Relaxed structures from a DFT study of these cases:
- HfI4 adsorbed on a full inhibitor layer of butylphosphonic acid (bound by BuPO3H2 + OH* → PC4H10O3* + H2O; 3.3 per nm²) on amorphous HfO2 with 6.7 OH per nm²
- the reaction [C4H10O3P]H* + HfI4 → [C4H10O3P]HfI3* + HI at a full inhibitor layer of butylphosphonic acid (bound by BuPO3H2 + OH* → PC4H10O3* + H2O; 3.3 per nm²) on amorphous HfO2 with 6.7 OH per nm²
- the reaction O-H* + HfI4 → O-HfI3* + HI at a full inhibitor layer of butylphosphonic acid (bound by BuPO3H2 + OH* → PC4H10O3* + H2O; 3.3 per nm²) on amorphous HfO2 with 6.7 OH per nm²
- HfI4 adsorbed on a full inhibitor layer of butylphosphonic acid (bound by BuPO3H2 + OH* → PC4H10O3* + H2O; 3.3 per nm²), less one molecule per cell, on amorphous HfO2 with 6.7 OH per nm²
- the reaction [C4H9O3P]H* + HfI4 → [C4H9O3P]HfI3* + HI at a full inhibitor layer of butylphosphonic acid (bound by BuPO3H2 + OH* → PC4H10O3* + H2O; 3.3 per nm²), less one molecule per cell, on amorphous HfO2 with 6.7 OH per nm²
- the reaction O-H* + HfI4 → O-HfI3* + HI at a full inhibitor layer of butylphosphonic acid (bound by BuPO3H2 + OH* → PC4H10O3* + H2O; 3.3 per nm²), less one molecule per cell, on amorphous HfO2 with 6.7 OH per nm²

They can include metastable forms and reference structures, such as a clean host or a free molecule. Learned potentials proposed many of the starting structures, and made any amorphous part.

A slab (C12H41Hf29I4O69P3), relaxed in r2SCAN+rVV10 with the first 49 atoms held:
158
Lattice="11.0452 0 0 -0.3012 10.8186 0 0 0 32.5" pbc="T T F"
H 3.936 6.808 6
O 4.147 7.473 6.655
H 0.503 1.544 7.021
H 2.618 3.776 7.005
O 1.034 0.885 7.479
O 1.971 3.436 7.627
H 6.892 8.544 7.691
O 1.544 9.102 7.869
O 9.528 8.735 8.066
Hf 3.057 7.979 8.209
H 4.377 10.627 8.22
O 2.018 6.307 8.3
O 4.565 9.685 8.312
O 6.901 8.257 8.61
Hf -0.088 9.996 8.559
O 10.165 4.413 8.75
Hf 2.333 1.742 8.914
O 4.261 1.958 8.916
Hf 1.026 4.792 8.981
H 6.879 6.044 8.958
O 9.872 0.572 9.287
O 6.962 5.309 9.578
O 7.571 2.533 9.751
Hf 8.725 8.243 9.782
O 1.72 0.124 9.932
Hf 5.617 9.168 10.042
O 1.548 3.061 10.13
Hf 8.717 4.309 10.109
O 3.958 7.954 10.117
Hf 5.618 2.347 10.356
O 9.403 6.454 10.389
O 10.53 9.066 10.431
O 5.564 0.263 10.567
Hf 8.797 1.012 10.78
O 7.66 9.826 10.836
O 0.983 5.385 10.872
O 5.046 4.194 10.951
O 6.887 7.56 10.973
O 9.74 2.813 11.216
Hf 6.206 5.764 11.69
O 1.466 8.172 11.661
Hf 0.733 10.249 11.7
Hf -0.152 6.857 11.828
Hf 0.517 3.438 11.92
O 7.726 4.499 11.956
O 4.279 2.079 12.061
O 6.846 1.814 12.203
Hf 3.387 7.977 12.179
O 5.192 9.052 12.168
O 9.943 0.151 12.261
O 0.974 1.453 12.303
O 4.204 6.098 12.359
O 2.817 10.152 12.569
Hf 5.162 0.307 12.677
O 10.363 5.032 12.67
Hf 7.393 8.7 12.736
Hf 4.017 4.016 12.765
O 9.406 8.08 12.766
O 2.132 3.751 13.166
O 6.761 6.86 13.398
O 6.697 10.454 13.506
Hf 7.452 3.081 13.647
O 0.44 9.87 13.686
O 0.405 6.875 13.938
Hf 10.816 1.05 13.954
O 5.636 4.098 13.962
O 8.873 1.737 14.226
O -0.008 3.115 14.216
O 3.112 8.049 14.239
O 8.231 4.815 14.535
O 4.423 0.218 14.577
Hf 10.239 5.073 14.716
Hf 10.175 8.542 14.722
Hf 2.248 10.09 14.706
O 7.95 8.735 14.818
O 1.639 1.12 14.982
O 3.278 5.104 14.975
H 4.76 7.048 15.03
O 6.557 1.796 15.105
Hf 7.941 0.142 15.153
Hf 1.873 3.308 15.235
Hf 7.458 6.613 15.29
Hf 1.95 6.828 15.393
O 9.669 10.499 15.385
O 9.483 6.817 15.647
O 3.792 2.721 15.658
O 5.336 6.608 15.675
O 0.928 5.098 15.802
O 0.971 8.616 15.796
Hf 4.954 4.488 16.017
Hf 4.994 1.189 16.313
O 9.632 3.973 16.628
H 10.162 0.804 16.738
O 6.862 5.158 16.715
O 3.113 10.267 16.7
O 6.331 10.65 16.745
H 7.511 4.478 16.95
O 0.809 2.765 17.004
O 9.652 1.51 17.196
O 7.109 7.832 17.242
O 5.751 2.897 17.303
O 2.739 7.048 17.323
P 10.386 2.921 17.406
H 6.421 9.902 17.352
H 6.221 7.515 17.477
O 3.888 4.851 17.755
H 7.676 7.571 17.997
H 0.674 10.112 18.108
H 1.278 1.034 18.156
H 5.47 3.007 18.223
P 2.94 10.619 18.201
O 4.19 0.987 18.341
P 3.321 6.12 18.377
C 1.539 0.081 18.624
H 1.327 5.124 19.043
O 4.507 6.837 19.138
O 3.345 9.429 19.124
C 10.322 3.167 19.181
H 10.302 4.245 19.359
H 4.288 9.443 19.426
H 0.237 2.801 19.558
H 8.212 2.833 19.593
C 2.098 5.677 19.59
H 9.215 1.403 19.718
H 0.786 7.386 19.755
C 9.189 2.474 19.939
C 1.27 0.07 20.135
I 8.439 6.316 20.076
H 0.21 0.299 20.293
H 2.589 4.962 20.26
I 6.447 9.53 20.311
C 1.509 6.848 20.38
H 1.125 9.876 20.516
H 1.972 2.066 20.588
H 2.294 7.568 20.629
Hf 5.744 6.745 20.659
H 3.189 0.833 20.776
C 2.127 1.041 20.944
I 5.412 4.006 20.984
C 9.322 2.69 21.446
H 0.059 5.656 21.442
H 10.38 2.601 21.723
H 9.028 3.716 21.693
C 0.849 6.379 21.672
H 10.593 8.101 21.897
H 7.448 1.728 21.965
H 8.857 0.678 22.1
C 8.501 1.699 22.257
H 1.595 5.842 22.269
C 1.833 0.947 22.435
C 0.283 7.538 22.478
H 0.775 1.127 22.645
H 1.08 8.228 22.769
H 1.777 10.77 22.812
H 2.418 1.673 23.002
I 4.577 7.333 23.037
H 8.556 1.914 23.325
H 10.838 7.19 23.389

A slab (C12H41Hf28O69P3), relaxed in r2SCAN+rVV10 with the first 49 atoms held:
153
Lattice="11.0452 0 0 -0.3012 10.8186 0 0 0 32.5" pbc="T T F"
H 3.936 6.808 6
O 4.147 7.473 6.655
H 0.503 1.544 7.021
H 2.618 3.776 7.005
O 1.034 0.885 7.479
O 1.971 3.436 7.627
H 6.892 8.544 7.691
O 1.544 9.102 7.869
O 9.528 8.735 8.066
Hf 3.057 7.979 8.209
H 4.377 10.627 8.22
O 2.018 6.307 8.3
O 4.565 9.685 8.312
O 6.901 8.257 8.61
Hf -0.088 9.996 8.559
O 10.165 4.413 8.75
Hf 2.333 1.742 8.914
O 4.261 1.958 8.916
Hf 1.026 4.792 8.981
H 6.879 6.044 8.958
O 9.872 0.572 9.287
O 6.962 5.309 9.578
O 7.571 2.533 9.751
Hf 8.725 8.243 9.782
O 1.72 0.124 9.932
Hf 5.617 9.168 10.042
O 1.548 3.061 10.13
Hf 8.717 4.309 10.109
O 3.958 7.954 10.117
Hf 5.618 2.347 10.356
O 9.403 6.454 10.389
O 10.53 9.066 10.431
O 5.564 0.263 10.567
Hf 8.797 1.012 10.78
O 7.66 9.826 10.836
O 0.983 5.385 10.872
O 5.046 4.194 10.951
O 6.887 7.56 10.973
O 9.74 2.813 11.216
Hf 6.206 5.764 11.69
O 1.466 8.172 11.661
Hf 0.733 10.249 11.7
Hf -0.152 6.857 11.828
Hf 0.517 3.438 11.92
O 7.726 4.499 11.956
O 4.279 2.079 12.061
O 6.846 1.814 12.203
Hf 3.387 7.977 12.179
O 5.192 9.052 12.168
O 9.942 0.156 12.266
O 0.982 1.45 12.305
O 4.206 6.096 12.365
O 2.816 10.145 12.573
Hf 5.157 0.304 12.671
O 10.356 5.028 12.651
Hf 7.396 8.699 12.734
Hf 4.022 4.009 12.759
O 9.4 8.088 12.771
O 2.138 3.77 13.171
O 6.76 6.869 13.396
O 6.694 10.454 13.496
Hf 7.45 3.089 13.644
O 0.438 9.875 13.693
O 0.377 6.882 13.936
Hf 10.822 1.052 13.958
O 5.628 4.085 13.96
O 8.879 1.75 14.231
O 0.005 3.113 14.19
O 3.095 8.037 14.237
O 8.212 4.845 14.506
O 4.41 0.249 14.563
Hf 10.219 5.077 14.689
Hf 10.173 8.547 14.735
Hf 2.252 10.082 14.717
O 7.939 8.744 14.842
O 1.637 1.113 15.016
O 3.263 5.095 15.037
H 4.758 6.995 14.97
Hf 7.937 0.145 15.137
O 6.576 1.806 15.127
Hf 1.87 3.317 15.243
Hf 7.435 6.63 15.301
Hf 1.935 6.812 15.405
O 9.662 10.528 15.416
O 5.332 6.584 15.634
O 3.785 2.728 15.704
O 9.472 6.82 15.667
O 0.895 5.087 15.777
O 0.96 8.621 15.798
Hf 4.961 4.486 16.049
Hf 4.999 1.177 16.307
O 9.618 3.873 16.482
O 6.912 5.127 16.689
O 3.234 10.158 16.691
O 6.329 10.597 16.718
H 10.13 0.834 16.802
H 7.574 4.426 16.782
O 0.832 2.808 17.065
H 6.332 9.7 17.087
O 5.766 2.876 17.324
O 2.601 6.959 17.333
O 6.99 7.803 17.344
O 9.735 1.502 17.413
P 10.396 2.958 17.402
O 4.132 5.013 17.842
H 6.146 7.484 17.772
H 1.333 0.78 17.866
H 7.676 7.692 18.011
H 5.398 2.956 18.212
H 0.833 9.87 18.167
P 3.059 10.522 18.198
O 4.193 0.987 18.295
P 3.565 6.343 18.358
C 1.329 10.779 18.527
H 8.058 3.929 18.668
O 4.683 7.332 18.697
H 4.113 8.56 18.91
C 10.142 3.532 19.076
H 10.524 4.56 19.084
O 3.573 9.453 19.166
C 8.663 3.505 19.473
H 1.981 5.058 19.49
H 8.335 2.466 19.578
H 1.095 7.428 19.585
H 1.88 2.33 19.844
H 10.756 2.946 19.764
C 2.6 5.906 19.808
C 1.264 0.271 19.979
H 0.179 0.425 20.022
H 6.323 4.814 20.229
C 1.724 7.015 20.383
H 3.045 1.297 20.626
C 1.972 1.497 20.55
H 8.735 5.304 20.646
H 3.296 5.521 20.56
H 1.177 10.22 20.607
C 8.359 4.278 20.748
H 2.349 7.84 20.735
C 6.862 4.31 21.037
H 6.462 3.297 21.119
H 0.243 5.667 21.17
H 10.327 8.002 21.279
C 0.841 6.516 21.522
H 8.902 3.836 21.592
C 1.428 1.892 21.916
H 0.364 2.142 21.866
H 6.641 4.834 21.968
C -0.077 7.6 22.067
H 1.955 2.758 22.322
H 1.474 6.126 22.326
H 0.5 8.433 22.475
H 1.534 1.072 22.63
H 10.323 7.22 22.861

A slab (C12H41Hf28O69P3), relaxed in r2SCAN+rVV10 with the first 49 atoms held:
153
Lattice="11.0452 0 0 -0.3012 10.8186 0 0 0 32.5" pbc="T T F"
H 3.936 6.808 6
O 4.147 7.473 6.655
H 0.503 1.544 7.021
H 2.618 3.776 7.005
O 1.034 0.885 7.479
O 1.971 3.436 7.627
H 6.892 8.544 7.691
O 1.544 9.102 7.869
O 9.528 8.735 8.066
Hf 3.057 7.979 8.209
H 4.377 10.627 8.22
O 2.018 6.307 8.3
O 4.565 9.685 8.312
O 6.901 8.257 8.61
Hf -0.088 9.996 8.559
O 10.165 4.413 8.75
Hf 2.333 1.742 8.914
O 4.261 1.958 8.916
Hf 1.026 4.792 8.981
H 6.879 6.044 8.958
O 9.872 0.572 9.287
O 6.962 5.309 9.578
O 7.571 2.533 9.751
Hf 8.725 8.243 9.782
O 1.72 0.124 9.932
Hf 5.617 9.168 10.042
O 1.548 3.061 10.13
Hf 8.717 4.309 10.109
O 3.958 7.954 10.117
Hf 5.618 2.347 10.356
O 9.403 6.454 10.389
O 10.53 9.066 10.431
O 5.564 0.263 10.567
Hf 8.797 1.012 10.78
O 7.66 9.826 10.836
O 0.983 5.385 10.872
O 5.046 4.194 10.951
O 6.887 7.56 10.973
O 9.74 2.813 11.216
Hf 6.206 5.764 11.69
O 1.466 8.172 11.661
Hf 0.733 10.249 11.7
Hf -0.152 6.857 11.828
Hf 0.517 3.438 11.92
O 7.726 4.499 11.956
O 4.279 2.079 12.061
O 6.846 1.814 12.203
Hf 3.387 7.977 12.179
O 5.192 9.052 12.168
O 9.942 0.157 12.265
O 0.981 1.451 12.306
O 4.207 6.097 12.37
O 2.817 10.147 12.573
Hf 5.156 0.304 12.671
O 10.358 5.027 12.655
Hf 7.394 8.699 12.736
Hf 4.021 4.01 12.761
O 9.4 8.088 12.768
O 2.137 3.761 13.172
O 6.765 6.864 13.397
O 6.692 10.455 13.5
Hf 7.449 3.087 13.647
O 0.439 9.875 13.689
O 0.379 6.88 13.934
Hf 10.821 1.051 13.957
O 5.625 4.075 13.966
O 8.876 1.746 14.231
O 0.001 3.112 14.203
O 3.1 8.04 14.233
O 8.218 4.835 14.51
O 4.409 0.256 14.566
Hf 10.225 5.077 14.695
Hf 10.172 8.545 14.729
Hf 2.252 10.084 14.714
O 7.939 8.742 14.837
O 1.637 1.11 15.014
O 3.267 5.085 15.027
H 4.763 6.987 14.965
Hf 7.936 0.144 15.142
O 6.576 1.805 15.142
Hf 1.871 3.315 15.247
Hf 7.437 6.621 15.304
Hf 1.941 6.814 15.396
O 9.664 10.519 15.408
O 5.335 6.573 15.629
O 3.779 2.721 15.726
O 9.473 6.82 15.662
O 0.904 5.09 15.782
O 0.962 8.622 15.79
Hf 4.958 4.479 16.055
Hf 4.998 1.171 16.319
O 9.631 3.914 16.528
O 6.903 5.116 16.689
O 3.235 10.163 16.693
O 6.329 10.591 16.725
H 10.133 0.826 16.763
H 7.557 4.415 16.822
O 0.828 2.792 17.064
H 6.337 9.69 17.086
O 9.706 1.502 17.342
O 5.754 2.872 17.345
O 2.649 7.007 17.297
O 7.025 7.796 17.325
P 10.394 2.947 17.404
O 4.118 5.03 17.842
H 6.172 7.495 17.767
H 1.331 0.832 17.926
H 7.718 7.681 17.986
H 0.817 9.901 18.029
H 5.372 2.96 18.226
P 3.038 10.515 18.199
O 4.185 0.969 18.321
P 3.612 6.399 18.326
C 1.303 10.762 18.503
O 4.764 7.36 18.627
H 8.297 4.464 18.837
H 4.127 8.607 18.896
H 8.085 2.746 19.086
C 10.145 3.4 19.118
O 3.513 9.42 19.169
H 10.721 4.312 19.304
C 8.661 3.615 19.423
H 1.803 5.482 19.506
H 10.57 2.61 19.744
C 2.656 6.098 19.811
C 1.19 0.083 19.967
H 0.103 0.227 19.994
H 1.773 2.154 20.128
H 2.261 7.063 20.144
H 3.867 4.474 20.541
H 6.516 4.934 20.528
H 1.089 9.964 20.496
C 1.868 1.23 20.712
H 2.942 1.035 20.784
H 6.307 3.212 20.84
C 8.37 3.873 20.895
C 3.447 5.412 20.921
C 6.882 4.097 21.129
H 8.939 4.747 21.233
H 4.298 6.041 21.203
H 8.722 3.026 21.494
H 1.755 4.483 21.862
H 0.218 1.679 22.049
C 1.279 1.416 22.103
H 6.658 4.31 22.175
C 2.598 5.12 22.152
H 2.163 6.055 22.522
H 1.357 0.493 22.684
H 1.789 2.202 22.66
H 3.847 3.517 22.906
C 3.401 4.451 23.258
H 4.217 5.096 23.592
H 2.782 4.221 24.127

A slab (C12H40Hf29I3O69P3), relaxed in r2SCAN+rVV10 with the first 49 atoms held:
156
Lattice="11.0452 0 0 -0.3012 10.8186 0 0 0 32.5" pbc="T T F"
H 3.936 6.808 6
O 4.147 7.473 6.655
H 0.503 1.544 7.021
H 2.618 3.776 7.005
O 1.034 0.885 7.479
O 1.971 3.436 7.627
H 6.892 8.544 7.691
O 1.544 9.102 7.869
O 9.528 8.735 8.066
Hf 3.057 7.979 8.209
H 4.377 10.627 8.22
O 2.018 6.307 8.3
O 4.565 9.685 8.312
O 6.901 8.257 8.61
Hf -0.088 9.996 8.559
O 10.165 4.413 8.75
Hf 2.333 1.742 8.914
O 4.261 1.958 8.916
Hf 1.026 4.792 8.981
H 6.879 6.044 8.958
O 9.872 0.572 9.287
O 6.962 5.309 9.578
O 7.571 2.533 9.751
Hf 8.725 8.243 9.782
O 1.72 0.124 9.932
Hf 5.617 9.168 10.042
O 1.548 3.061 10.13
Hf 8.717 4.309 10.109
O 3.958 7.954 10.117
Hf 5.618 2.347 10.356
O 9.403 6.454 10.389
O 10.53 9.066 10.431
O 5.564 0.263 10.567
Hf 8.797 1.012 10.78
O 7.66 9.826 10.836
O 0.983 5.385 10.872
O 5.046 4.194 10.951
O 6.887 7.56 10.973
O 9.74 2.813 11.216
Hf 6.206 5.764 11.69
O 1.466 8.172 11.661
Hf 0.733 10.249 11.7
Hf -0.152 6.857 11.828
Hf 0.517 3.438 11.92
O 7.726 4.499 11.956
O 4.279 2.079 12.061
O 6.846 1.814 12.203
Hf 3.387 7.977 12.179
O 5.192 9.052 12.168
O 9.944 0.152 12.257
O 0.974 1.452 12.307
O 4.2 6.098 12.355
O 2.817 10.157 12.564
Hf 5.154 0.308 12.677
O 10.364 5.03 12.656
Hf 7.388 8.703 12.74
Hf 4.025 4.023 12.787
O 9.389 8.081 12.791
O 2.136 3.759 13.179
O 6.742 6.857 13.381
O 6.7 10.447 13.52
Hf 7.446 3.07 13.643
O 0.439 9.87 13.69
O 0.405 6.873 13.93
Hf 10.808 1.045 13.953
O 5.649 4.121 13.986
O 8.871 1.734 14.23
O -0.004 3.114 14.205
O 3.118 8.073 14.236
O 8.25 4.823 14.48
O 4.41 0.246 14.57
Hf 10.265 5.075 14.699
Hf 10.18 8.533 14.746
Hf 2.249 10.094 14.711
O 7.9 8.685 14.887
O 1.626 1.122 15.004
O 3.313 5.143 14.962
O 6.558 1.805 15.1
Hf 7.927 0.145 15.174
Hf 1.866 3.297 15.247
Hf 7.477 6.571 15.218
H 4.833 7.176 15.25
Hf 1.981 6.83 15.383
O 9.647 10.484 15.372
O 3.793 2.753 15.642
O 9.483 6.797 15.647
O 0.947 5.099 15.798
O 5.437 6.64 15.786
O 0.965 8.61 15.797
Hf 4.936 4.524 16.063
Hf 4.984 1.205 16.313
O 9.604 3.953 16.54
H 7.622 4.409 16.745
O 6.971 5.133 16.709
O 3.132 10.25 16.69
O 6.294 10.66 16.727
H 10.164 0.81 16.773
O 0.775 2.774 17.024
O 9.626 1.515 17.192
O 2.888 7.109 17.217
O 5.719 2.926 17.303
P 10.344 2.939 17.389
H 6.384 10.052 17.493
O 3.798 4.858 17.755
H 1.294 0.939 18.122
H 0.739 10.009 18.135
H 5.485 3.014 18.244
P 2.986 10.578 18.202
O 4.219 0.962 18.329
H 7.493 5.526 18.339
P 3.288 6.175 18.366
C 1.581 0.01 18.624
H 1.09 5.459 18.736
C 10.148 3.306 19.133
O 3.412 9.398 19.127
H 9.884 4.365 19.204
O 4.42 6.757 19.245
H 4.381 9.251 19.235
O 7.589 5.756 19.286
H 8.123 2.584 19.445
C 1.801 6.023 19.351
H 1.431 7.056 19.369
H 0.09 3.183 19.592
I 6.816 9.135 19.666
H 9.367 1.394 19.76
C 9.119 2.453 19.882
C 1.299 0.064 20.13
H 0.226 0.236 20.268
Hf 6.1 6.335 20.296
H 1.922 2.109 20.381
H 1.212 9.906 20.573
H 3.163 0.949 20.761
I 5.195 3.728 20.813
H 2.06 4.408 20.767
C 1.871 5.485 20.777
C 2.09 1.139 20.865
H 10.773 5.39 21.023
H 2.724 5.93 21.301
C 9.081 2.8 21.367
H 8.611 3.78 21.5
C 0.595 5.79 21.557
H 0.45 6.876 21.593
H 10.109 2.901 21.735
H 7.333 1.599 21.814
H 8.862 0.781 22.124
C 8.349 1.745 22.183
C 1.733 1.214 22.341
H 0.669 1.418 22.483
H 1.956 0.27 22.842
H 2.3 1.999 22.844
I 6.72 6.841 22.915
H 0.775 4.144 22.955
C 0.636 5.228 22.97
H 8.285 2.03 23.234
H 10.755 5.438 23.507
H 1.464 5.656 23.54

A slab (C12H41Hf28O69P3), relaxed in r2SCAN+rVV10 with the first 49 atoms held:
153
Lattice="11.0452 0 0 -0.3012 10.8186 0 0 0 32.5" pbc="T T F"
H 3.936 6.808 6
O 4.147 7.473 6.655
H 0.503 1.544 7.021
H 2.618 3.776 7.005
O 1.034 0.885 7.479
O 1.971 3.436 7.627
H 6.892 8.544 7.691
O 1.544 9.102 7.869
O 9.528 8.735 8.066
Hf 3.057 7.979 8.209
H 4.377 10.627 8.22
O 2.018 6.307 8.3
O 4.565 9.685 8.312
O 6.901 8.257 8.61
Hf -0.088 9.996 8.559
O 10.165 4.413 8.75
Hf 2.333 1.742 8.914
O 4.261 1.958 8.916
Hf 1.026 4.792 8.981
H 6.879 6.044 8.958
O 9.872 0.572 9.287
O 6.962 5.309 9.578
O 7.571 2.533 9.751
Hf 8.725 8.243 9.782
O 1.72 0.124 9.932
Hf 5.617 9.168 10.042
O 1.548 3.061 10.13
Hf 8.717 4.309 10.109
O 3.958 7.954 10.117
Hf 5.618 2.347 10.356
O 9.403 6.454 10.389
O 10.53 9.066 10.431
O 5.564 0.263 10.567
Hf 8.797 1.012 10.78
O 7.66 9.826 10.836
O 0.983 5.385 10.872
O 5.046 4.194 10.951
O 6.887 7.56 10.973
O 9.74 2.813 11.216
Hf 6.206 5.764 11.69
O 1.466 8.172 11.661
Hf 0.733 10.249 11.7
Hf -0.152 6.857 11.828
Hf 0.517 3.438 11.92
O 7.726 4.499 11.956
O 4.279 2.079 12.061
O 6.846 1.814 12.203
Hf 3.387 7.977 12.179
O 5.192 9.052 12.168
O 9.941 0.156 12.266
O 0.98 1.451 12.305
O 4.208 6.097 12.369
O 2.817 10.148 12.573
Hf 5.156 0.304 12.671
O 10.358 5.027 12.655
Hf 7.394 8.699 12.736
Hf 4.021 4.009 12.761
O 9.4 8.088 12.769
O 2.137 3.761 13.171
O 6.765 6.865 13.397
O 6.692 10.456 13.5
Hf 7.45 3.087 13.647
O 0.439 9.875 13.69
O 0.379 6.88 13.935
Hf 10.821 1.051 13.958
O 5.626 4.076 13.965
O 8.877 1.747 14.231
O 0.002 3.112 14.202
O 3.1 8.039 14.233
O 8.218 4.837 14.509
O 4.41 0.256 14.565
Hf 10.225 5.077 14.695
Hf 10.172 8.546 14.73
Hf 2.253 10.083 14.713
O 7.94 8.742 14.838
O 1.638 1.11 15.013
O 3.267 5.085 15.026
H 4.763 6.986 14.965
Hf 7.936 0.145 15.141
O 6.577 1.806 15.142
Hf 1.871 3.315 15.246
Hf 7.437 6.622 15.304
Hf 1.941 6.814 15.396
O 9.664 10.522 15.411
O 5.334 6.573 15.628
O 3.78 2.72 15.722
O 9.474 6.82 15.664
O 0.904 5.089 15.783
O 0.962 8.622 15.791
Hf 4.958 4.478 16.053
Hf 4.998 1.17 16.318
O 9.63 3.911 16.525
O 6.903 5.117 16.689
O 3.239 10.159 16.691
O 6.328 10.59 16.723
H 10.127 0.827 16.768
H 7.558 4.417 16.822
O 0.828 2.789 17.06
H 6.336 9.687 17.08
O 5.754 2.871 17.346
O 2.647 7.007 17.299
O 7.021 7.8 17.323
O 9.707 1.503 17.354
P 10.396 2.947 17.404
O 4.117 5.029 17.839
H 6.169 7.497 17.767
H 1.328 0.824 17.922
H 7.714 7.698 17.983
H 0.818 9.892 18.02
H 5.368 2.959 18.224
P 3.037 10.513 18.196
O 4.179 0.969 18.318
P 3.613 6.398 18.325
C 1.301 10.754 18.498
O 4.766 7.358 18.624
H 8.303 4.465 18.845
H 4.129 8.608 18.894
H 8.103 2.755 19.149
C 10.162 3.416 19.115
O 3.516 9.42 19.168
H 10.738 4.333 19.281
C 8.684 3.635 19.447
H 1.808 5.481 19.511
H 10.599 2.635 19.744
C 2.665 6.093 19.814
C 1.185 0.07 19.961
H 0.099 0.217 19.985
H 1.781 2.136 20.128
H 2.275 7.056 20.156
H 3.878 4.462 20.52
H 1.08 9.948 20.486
H 6.594 5.03 20.563
C 1.864 1.211 20.712
H 2.937 1.009 20.793
H 6.352 3.325 20.934
C 8.431 3.938 20.918
C 3.464 5.397 20.912
C 6.955 4.203 21.18
H 9.029 4.806 21.218
H 4.319 6.021 21.191
H 8.778 3.099 21.531
H 1.776 4.466 21.86
H 0.207 1.67 22.037
C 1.266 1.4 22.099
C 2.627 5.095 22.148
H 6.763 4.455 22.225
H 2.201 6.027 22.535
H 1.333 0.477 22.68
H 1.777 2.183 22.66
H 3.871 3.472 22.866
C 3.439 4.406 23.235
H 4.266 5.04 23.563
H 2.83 4.171 24.11

A slab (C12H41Hf29I4O69P3), relaxed in r2SCAN+rVV10 with the first 49 atoms held:
158
Lattice="11.0452 0 0 -0.3012 10.8186 0 0 0 32.5" pbc="T T F"
H 3.936 6.808 6
O 4.147 7.473 6.655
H 0.503 1.544 7.021
H 2.618 3.776 7.005
O 1.034 0.885 7.479
O 1.971 3.436 7.627
H 6.892 8.544 7.691
O 1.544 9.102 7.869
O 9.528 8.735 8.066
Hf 3.057 7.979 8.209
H 4.377 10.627 8.22
O 2.018 6.307 8.3
O 4.565 9.685 8.312
O 6.901 8.257 8.61
Hf -0.088 9.996 8.559
O 10.165 4.413 8.75
Hf 2.333 1.742 8.914
O 4.261 1.958 8.916
Hf 1.026 4.792 8.981
H 6.879 6.044 8.958
O 9.872 0.572 9.287
O 6.962 5.309 9.578
O 7.571 2.533 9.751
Hf 8.725 8.243 9.782
O 1.72 0.124 9.932
Hf 5.617 9.168 10.042
O 1.548 3.061 10.13
Hf 8.717 4.309 10.109
O 3.958 7.954 10.117
Hf 5.618 2.347 10.356
O 9.403 6.454 10.389
O 10.53 9.066 10.431
O 5.564 0.263 10.567
Hf 8.797 1.012 10.78
O 7.66 9.826 10.836
O 0.983 5.385 10.872
O 5.046 4.194 10.951
O 6.887 7.56 10.973
O 9.74 2.813 11.216
Hf 6.206 5.764 11.69
O 1.466 8.172 11.661
Hf 0.733 10.249 11.7
Hf -0.152 6.857 11.828
Hf 0.517 3.438 11.92
O 7.726 4.499 11.956
O 4.279 2.079 12.061
O 6.846 1.814 12.203
Hf 3.387 7.977 12.179
O 5.192 9.052 12.168
O 9.955 0.154 12.256
O 0.988 1.456 12.313
O 4.2 6.096 12.364
O 2.819 10.146 12.569
Hf 5.16 0.305 12.67
O 10.361 5.028 12.661
Hf 7.392 8.701 12.737
Hf 4.014 4.007 12.759
O 9.403 8.085 12.768
O 2.129 3.774 13.189
O 6.754 6.869 13.395
O 6.695 10.458 13.5
Hf 7.448 3.087 13.645
O 0.449 9.874 13.69
O 0.402 6.878 13.936
Hf 10.822 1.051 13.956
O 5.625 4.104 13.955
O 8.875 1.744 14.206
O -0.002 3.112 14.217
O 3.101 8.047 14.244
O 8.217 4.836 14.508
O 4.399 0.262 14.556
Hf 10.225 5.078 14.704
Hf 10.174 8.545 14.724
Hf 2.255 10.085 14.711
O 7.939 8.738 14.833
O 1.63 1.114 15.03
O 3.261 5.122 15.041
H 4.76 7.043 15.025
Hf 7.938 0.155 15.141
O 6.567 1.815 15.12
Hf 1.854 3.315 15.261
Hf 7.446 6.624 15.288
Hf 1.939 6.822 15.406
O 9.664 10.503 15.378
O 9.479 6.821 15.64
O 3.785 2.741 15.652
O 5.339 6.601 15.665
O 0.902 5.097 15.805
O 0.964 8.621 15.803
Hf 4.956 4.494 16.024
Hf 4.975 1.189 16.301
O 9.607 3.955 16.541
H 10.149 0.807 16.729
O 6.884 5.142 16.696
O 3.226 10.184 16.695
O 6.272 10.588 16.661
H 7.543 4.452 16.868
O 0.775 2.792 17.085
H 6.287 9.73 17.108
O 9.627 1.506 17.185
O 5.739 2.883 17.312
O 7.111 7.776 17.307
P 10.33 2.937 17.392
O 2.672 7.016 17.355
O 4.051 4.949 17.826
H 6.468 7.212 17.769
H 1.206 0.782 17.868
H 7.914 7.771 17.872
H 0.801 9.838 17.876
H 5.399 2.979 18.21
P 2.956 10.596 18.175
O 4.034 1.09 18.267
P 3.412 6.203 18.407
C 1.201 10.703 18.42
H 7.944 2.576 18.766
H 8.123 4.318 18.871
C 9.972 3.246 19.118
O 4.552 7.059 19.064
H 1.505 5.137 19.24
O 3.528 9.561 19.166
C 8.456 3.375 19.314
H 10.486 4.156 19.439
I 9.832 7.313 19.372
H 10.372 2.408 19.696
C 2.309 5.709 19.715
H 10.648 10.801 19.821
C 0.697 10.73 19.86
I 6.77 10.431 20.02
H 1.854 6.615 20.13
H 1.473 1.992 20.196
H 6.088 4.251 20.321
Hf 4.794 8.562 20.344
H 0.912 9.771 20.342
H 6.041 2.481 20.408
H 3.366 3.951 20.384
H 8.537 7.215 20.478
C 1.548 1.036 20.729
C 8 3.337 20.766
C 3.01 4.898 20.804
H 2.618 0.875 20.908
C 6.479 3.379 20.852
H 3.902 5.434 21.149
H 8.376 2.429 21.25
H 8.432 4.185 21.312
H 1.253 4.025 21.695
I 6.691 6.974 21.813
H 10.787 1.32 21.894
H 6.131 3.444 21.885
C 2.113 4.631 22.005
C 0.801 1.096 22.054
H 1.707 5.581 22.368
I 3.13 8.693 22.489
H 0.855 0.133 22.567
H 1.206 1.853 22.724
H 3.301 2.99 22.782
C 2.878 3.939 23.124
H 3.707 4.565 23.464
H 2.24 3.732 23.984
